Relaxed crystal structures

NiPt7Si8 (Pm), relaxed in r2SCAN:
{"group": "Pm", "cell": {"a": 5.549, "b": 7.152, "c": 5.926, "beta": 89.87}, "sites": [["Ni", "1a", 0.996, 0, 0.192], ["Pt", "1b", 0.9891, 0.5, 0.1949], ["Pt", "1a", 0.4954, 0, 0.2987], ["Pt", "1b", 0.49, 0.5, 0.3003], ["Pt", "2c", 0.5025, 0.2484, 0.6894], ["Pt", "2c", 0.0009, 0.2455, 0.8099], ["Si", "1a", 0.1619, 0, 0.5617], ["Si", "1b", 0.1755, 0.5, 0.5835], ["Si", "1a", 0.6872, 0, 0.9223], ["Si", "1b", 0.6731, 0.5, 0.9131], ["Si", "2c", 0.315, 0.2469, 0.0815], ["Si", "2c", 0.8239, 0.2387, 0.4095]]}

NiPt7Si4 (P-42m), relaxed in r2SCAN:
{"group": "P-42m", "cell": {"a": 5.564, "c": 5.838}, "sites": [["Ni", "1a", 0, 0, 0], ["Pt", "1b", 0.5, 0.5, 0.5], ["Pt", "1c", 0, 0, 0.5], ["Pt", "1d", 0.5, 0.5, 0], ["Pt", "2e", 0.5, 0, 0], ["Pt", "2f", 0.5, 0, 0.5], ["Si", "4n", 0.2448, 0.2448, 0.2456]]}

CoNi7B8 (Cmm2), relaxed in r2SCAN:
{"group": "Cmm2", "cell": {"a": 5.926, "b": 5.832, "c": 7.277}, "sites": [["Co", "2a", 0, 0, 0.146], ["Ni", "2b", 0, 0.5, 0.1512], ["Ni", "4d", 0.2522, 0, 0.8583], ["Ni", "4e", 0, 0.2477, 0.6524], ["Ni", "4c", 0.25, 0.25, 0.358], ["B", "2a", 0, 0, 0.4299], ["B", "2b", 0, 0.5, 0.438], ["B", "4d", 0.2497, 0, 0.5722], ["B", "4e", 0, 0.2469, 0.9383], ["B", "4c", 0.25, 0.25, 0.0752]]}

Co3NiB4 (Pm), relaxed in r2SCAN:
{"group": "Pm", "cell": {"a": 5.295, "b": 2.99, "c": 3.867, "beta": 90.58}, "sites": [["Ni", "1a", 0.177, 0, 0.122], ["Co", "1a", 0.6766, 0, 0.377], ["Co", "1b", 0.8224, 0.5, 0.8794], ["Co", "1b", 0.3193, 0.5, 0.6218], ["B", "1a", 0.0289, 0, 0.6248], ["B", "1a", 0.5347, 0, 0.8726], ["B", "1b", 0.9611, 0.5, 0.3809], ["B", "1b", 0.4728, 0.5, 0.1232]]}

CoNiB2 (Amm2), relaxed in r2SCAN:
{"group": "Amm2", "cell": {"a": 2.976, "b": 2.909, "c": 7.207}, "sites": [["Co", "2a", 0, 0, 0.145], ["Ni", "2b", 0.5, 0, 0.8584], ["B", "2a", 0, 0, 0.4341], ["B", "2b", 0.5, 0, 0.5742]]}

Ta11CoSi4 (P-1), relaxed in r2SCAN:
{"group": "P-1", "cell": {"a": 9.99, "b": 10.216, "c": 5.127, "alpha": 90.38, "beta": 89.53, "gamma": 89.57}, "sites": [["Co", "2i", 0.1657, 0.6525, 0.7301], ["Ta", "2i", 0.3266, 0.8375, 0.7249], ["Ta", "2i", 0.3476, 0.6627, 0.2303], ["Ta", "2i", 0.1508, 0.8406, 0.2234], ["Ta", "2i", 0.101, 0.2625, 0.5308], ["Ta", "2i", 0.3963, 0.2416, 0.5235], ["Ta", "2i", 0.7402, 0.6023, 0.0052], ["Ta", "2i", 0.7671, 0.8925, 0.0169], ["Ta", "2i", 0.0542, 0.5379, 0.2471], ["Ta", "2i", 0.4434, 0.9623, 0.2404], ["Ta", "2i", 0.4613, 0.5576, 0.7401], ["Ta", "2i", 0.0373, 0.9408, 0.7368], ["Si", "2i", 0.0335, 0.2826, 0.0463], ["Si", "2i", 0.4568, 0.2258, 0.0296], ["Si", "2i", 0.7379, 0.5375, 0.501], ["Si", "2i", 0.7717, 0.9546, 0.5193]]}

NiIr7Si8 (Pm), relaxed in r2SCAN:
{"group": "Pm", "cell": {"a": 5.474, "b": 6.618, "c": 6.165, "beta": 90.11}, "sites": [["Ni", "1a", 0.005, 0, 0.2], ["Ir", "1b", 0.0019, 0.5, 0.1985], ["Ir", "1a", 0.5052, 0, 0.2875], ["Ir", "1b", 0.5025, 0.5, 0.2879], ["Ir", "2c", 0.5025, 0.2423, 0.6939], ["Ir", "2c", 1.0023, 0.2392, 0.7928], ["Si", "1a", 0.183, 0, 0.5522], ["Si", "1b", 0.1851, 0.5, 0.5656], ["Si", "1a", 0.6875, 0, 0.9329], ["Si", "1b", 0.6845, 0.5, 0.9207], ["Si", "2c", 0.324, 0.2512, 0.0592], ["Si", "2c", 0.8243, 0.247, 0.4225]]}

ThNiSi (P63/mmc), relaxed in r2SCAN:
{"group": "P6_3/mmc", "cell": {"a": 4.097, "c": 8.031}, "sites": [["Th", "2a", 0, 0, 0], ["Ni", "2c", "1/3", "2/3", 0.25], ["Si", "2d", "1/3", "2/3", 0.75]]}

HfNiSi (P63/mmc), no spin, relaxed in r2SCAN:
{"group": "P6_3/mmc", "cell": {"a": 3.898, "c": 6.799}, "sites": [["Hf", "2a", 0, 0, 0], ["Ni", "2c", "1/3", "2/3", 0.25], ["Si", "2d", "1/3", "2/3", 0.75]]}
